Relaxed surfaces of Cu7Pd8In3 (Cmmm)

Miller indices refer to the conventional cell with roughly a = 11.9 Å, b = 11.9 Å, c = 3.6 Å. A slab's termination, or an adsorbate's site, needn't be the most stable one. Unless it was free, the lattice is the bulk crystal's, which may come from another functional.

A (331) slab (28 Cu, 12 In and 32 Pd atoms), relaxed in RPBE:
72
Lattice="8.6253 0 0 0.1761 14.118 0 0 0 21.2725" pbc="T T F"
In 1.28 0.074 6.964
In 4.229 4.786 7.034
In 7.144 9.472 6.993
Pd 5.714 11.849 7.232
Cu 6.994 0.049 7.309
Cu 4.201 0.055 7.331
Pd 2.77 2.444 7.272
Pd 5.628 2.433 7.347
Pd 8.419 2.373 7.346
Cu 1.207 4.786 7.303
Pd 2.723 7.146 7.278
Pd 5.692 7.149 7.311
Cu 1.42 9.473 7.309
Cu 4.148 9.51 7.258
Pd 2.806 11.85 7.302
Cu 8.702 11.798 7.319
Cu 7.138 4.756 7.377
Pd 8.545 7.138 7.359
Pd 5.692 9.986 9.426
Pd 2.647 0.584 9.475
Pd 5.563 0.645 9.494
Cu 8.462 0.593 9.462
In 1.288 2.968 9.521
Cu 6.999 3.008 9.54
Pd 2.768 5.302 9.461
Pd 5.638 5.304 9.541
Cu 1.283 7.734 9.516
In 4.188 7.674 9.54
Pd 8.566 10.028 9.469
Pd 2.76 10.065 9.488
Cu 1.419 12.387 9.511
Cu 4.222 12.439 9.454
In 7.118 12.371 9.502
Cu 4.222 2.954 9.569
Pd 8.461 5.318 9.577
Cu 7.158 7.657 9.573
Cu 1.275 1.209 11.732
Cu 4.051 1.262 11.704
Cu 1.291 10.677 11.7
In 4.261 10.661 11.732
Pd 2.811 13.031 11.732
Pd 8.613 13.016 11.696
In 6.985 1.248 11.752
Pd 2.71 3.572 11.779
Pd 5.626 3.632 11.797
Cu 8.436 3.623 11.81
Cu 4.227 5.895 11.819
Cu 7.031 5.947 11.762
In 1.332 5.963 11.771
Pd 2.758 8.348 11.846
Pd 5.689 8.27 11.785
Pd 8.509 8.306 11.804
Cu 7.166 10.6 11.756
Pd 5.682 13.032 11.811
Pd 2.646 1.784 13.925
Pd 8.48 1.844 13.927
Cu 4.072 4.162 13.942
Pd 8.53 11.196 13.914
Cu 1.311 13.578 13.896
Pd 5.503 1.773 14.001
Cu 1.279 4.167 13.964
Pd 2.735 6.485 14.04
Pd 5.644 6.485 13.97
Cu 8.372 6.537 13.953
Cu 4.302 8.824 14.015
Cu 7.029 8.861 13.963
Pd 2.757 11.186 13.961
Pd 5.726 11.188 13.995
Cu 7.242 13.548 13.969
In 4.22 13.549 14.238
In 6.993 4.142 14.308
In 1.306 8.862 14.28

A (331) slab with H added as an adsorbate (28 Cu, 1 H, 12 In and 32 Pd atoms), relaxed in RPBE with the first 36 atoms held:
73
Lattice="8.6253 0 0 0.1761 14.118 0 0 0 21.2725" pbc="T T F"
In 1.28 0.074 5.714
In 7.144 9.472 5.743
In 4.229 4.786 5.784
Pd 2.77 2.444 6.022
Pd 2.723 7.146 6.028
Cu 4.148 9.51 6.008
Pd 5.714 11.849 5.982
Cu 6.994 0.049 6.059
Cu 4.201 0.055 6.081
Pd 5.628 2.433 6.097
Pd 8.419 2.373 6.096
Cu 1.207 4.786 6.053
Cu 7.138 4.756 6.127
Pd 5.692 7.149 6.061
Pd 8.545 7.138 6.109
Cu 1.42 9.473 6.059
Pd 2.806 11.85 6.052
Cu 8.702 11.798 6.069
Pd 2.647 0.584 8.225
Pd 5.563 0.645 8.244
Cu 8.462 0.593 8.212
Pd 2.768 5.302 8.211
Pd 5.692 9.986 8.176
Pd 8.566 10.028 8.219
Pd 2.76 10.065 8.238
Cu 4.222 12.439 8.204
In 1.288 2.968 8.271
Cu 4.222 2.954 8.319
Cu 6.999 3.008 8.29
Pd 5.638 5.304 8.291
Pd 8.461 5.318 8.327
Cu 1.283 7.734 8.266
In 4.188 7.674 8.29
Cu 7.158 7.657 8.323
Cu 1.419 12.387 8.261
In 7.118 12.371 8.252
Pd 8.616 12.997 10.447
Cu 1.276 1.187 10.478
Cu 4.053 1.233 10.456
In 6.983 1.229 10.502
Pd 2.714 3.547 10.526
Pd 5.622 3.61 10.546
In 1.332 5.941 10.519
Cu 7.028 5.928 10.51
Pd 5.684 8.249 10.54
In 4.262 10.646 10.488
Cu 7.154 10.583 10.507
Cu 1.31 10.659 10.46
Pd 2.809 13.001 10.487
Cu 8.435 3.603 10.563
Cu 4.223 5.878 10.561
Pd 2.76 8.326 10.599
Pd 8.506 8.286 10.553
Pd 5.69 13.006 10.561
Pd 8.536 11.165 12.643
Cu 1.318 13.529 12.648
Pd 2.642 1.747 12.671
Pd 8.481 1.798 12.675
Cu 1.279 4.126 12.713
Cu 4.068 4.124 12.696
Pd 5.634 6.438 12.709
Cu 8.358 6.488 12.695
Cu 7.042 8.821 12.721
Cu 7.239 13.505 12.721
Pd 5.502 1.739 12.751
Pd 2.737 6.446 12.78
Cu 4.307 8.79 12.819
Pd 2.789 11.119 12.796
Pd 5.719 11.137 12.808
In 1.282 8.809 13.037
In 4.222 13.518 12.981
In 6.99 4.096 13.065
H 4.274 10.399 13.635

A (331) slab with H added as an adsorbate (28 Cu, 1 H, 12 In and 32 Pd atoms), relaxed in RPBE with the first 36 atoms held:
73
Lattice="8.6253 0 0 0.1761 14.118 0 0 0 21.2725" pbc="T T F"
In 1.28 0.074 5.714
In 7.144 9.472 5.743
In 4.229 4.786 5.784
Pd 2.77 2.444 6.022
Pd 2.723 7.146 6.028
Cu 4.148 9.51 6.008
Pd 5.714 11.849 5.982
Cu 6.994 0.049 6.059
Cu 4.201 0.055 6.081
Pd 5.628 2.433 6.097
Pd 8.419 2.373 6.096
Cu 1.207 4.786 6.053
Cu 7.138 4.756 6.127
Pd 5.692 7.149 6.061
Pd 8.545 7.138 6.109
Cu 1.42 9.473 6.059
Pd 2.806 11.85 6.052
Cu 8.702 11.798 6.069
Pd 2.647 0.584 8.225
Pd 5.563 0.645 8.244
Cu 8.462 0.593 8.212
Pd 2.768 5.302 8.211
Pd 5.692 9.986 8.176
Pd 8.566 10.028 8.219
Pd 2.76 10.065 8.238
Cu 4.222 12.439 8.204
In 1.288 2.968 8.271
Cu 4.222 2.954 8.319
Cu 6.999 3.008 8.29
Pd 5.638 5.304 8.291
Pd 8.461 5.318 8.327
Cu 1.283 7.734 8.266
In 4.188 7.674 8.29
Cu 7.158 7.657 8.323
Cu 1.419 12.387 8.261
In 7.118 12.371 8.252
Cu 1.286 10.663 10.45
Cu 1.27 1.201 10.481
In 6.978 1.233 10.507
Cu 4.047 1.25 10.458
Pd 2.713 3.563 10.53
Pd 5.622 3.617 10.544
Cu 7.029 5.936 10.512
In 1.329 5.952 10.518
Pd 5.69 8.261 10.542
In 4.263 10.647 10.475
Cu 7.166 10.605 10.506
Pd 2.802 13.018 10.476
Pd 8.61 13.002 10.452
Cu 8.433 3.61 10.56
Cu 4.227 5.885 10.563
Pd 2.756 8.336 10.594
Pd 8.503 8.292 10.556
Pd 5.669 13.021 10.561
Cu 1.303 13.566 12.647
Pd 2.634 1.773 12.675
Pd 8.473 1.827 12.678
Cu 1.271 4.148 12.711
Cu 4.072 4.141 12.696
Pd 5.639 6.463 12.713
Cu 8.355 6.529 12.693
Pd 2.743 11.181 12.687
Pd 8.521 11.169 12.709
Cu 7.232 13.534 12.732
Pd 5.493 1.76 12.754
Pd 2.74 6.457 12.783
Cu 4.278 8.801 12.777
Cu 7.013 8.851 12.754
Pd 5.686 11.177 12.792
In 1.323 8.833 13.029
In 4.202 13.545 12.99
In 6.988 4.123 13.061
H 7.131 10.444 13.606

A (331) slab with H added as an adsorbate (28 Cu, 1 H, 12 In and 32 Pd atoms), relaxed in RPBE with the first 36 atoms held:
73
Lattice="8.6253 0 0 0.1761 14.118 0 0 0 21.2725" pbc="T T F"
In 1.28 0.074 5.714
In 7.144 9.472 5.743
In 4.229 4.786 5.784
Pd 2.77 2.444 6.022
Pd 2.723 7.146 6.028
Cu 4.148 9.51 6.008
Pd 5.714 11.849 5.982
Cu 6.994 0.049 6.059
Cu 4.201 0.055 6.081
Pd 5.628 2.433 6.097
Pd 8.419 2.373 6.096
Cu 1.207 4.786 6.053
Cu 7.138 4.756 6.127
Pd 5.692 7.149 6.061
Pd 8.545 7.138 6.109
Cu 1.42 9.473 6.059
Pd 2.806 11.85 6.052
Cu 8.702 11.798 6.069
Pd 2.647 0.584 8.225
Pd 5.563 0.645 8.244
Cu 8.462 0.593 8.212
Pd 2.768 5.302 8.211
Pd 5.692 9.986 8.176
Pd 8.566 10.028 8.219
Pd 2.76 10.065 8.238
Cu 4.222 12.439 8.204
In 1.288 2.968 8.271
Cu 4.222 2.954 8.319
Cu 6.999 3.008 8.29
Pd 5.638 5.304 8.291
Pd 8.461 5.318 8.327
Cu 1.283 7.734 8.266
In 4.188 7.674 8.29
Cu 7.158 7.657 8.323
Cu 1.419 12.387 8.261
In 7.118 12.371 8.252
Cu 1.297 10.66 10.446
Pd 8.613 13.007 10.443
Cu 1.275 1.195 10.48
Cu 4.051 1.246 10.457
In 6.981 1.236 10.506
Pd 2.709 3.558 10.527
Pd 5.621 3.615 10.547
Cu 7.036 5.929 10.506
In 1.332 5.958 10.519
Pd 5.687 8.238 10.521
In 4.27 10.647 10.483
Cu 7.161 10.595 10.495
Pd 2.81 13.013 10.478
Cu 8.439 3.611 10.562
Cu 4.217 5.88 10.554
Pd 2.772 8.344 10.623
Pd 8.497 8.298 10.581
Pd 5.682 13.015 10.57
Pd 8.54 11.185 12.645
Cu 1.309 13.562 12.646
Pd 2.641 1.763 12.674
Pd 8.482 1.82 12.677
Cu 1.282 4.147 12.712
Cu 4.06 4.136 12.697
Pd 5.632 6.421 12.692
Cu 8.349 6.523 12.692
Pd 2.75 11.174 12.703
Cu 7.243 13.531 12.722
Pd 5.499 1.758 12.756
Pd 2.742 6.469 12.784
Cu 4.32 8.813 12.821
Cu 7.007 8.85 12.752
Pd 5.737 11.19 12.773
In 1.301 8.843 13.038
In 4.213 13.53 12.987
In 6.998 4.109 13.069
H 5.662 9.635 13.656
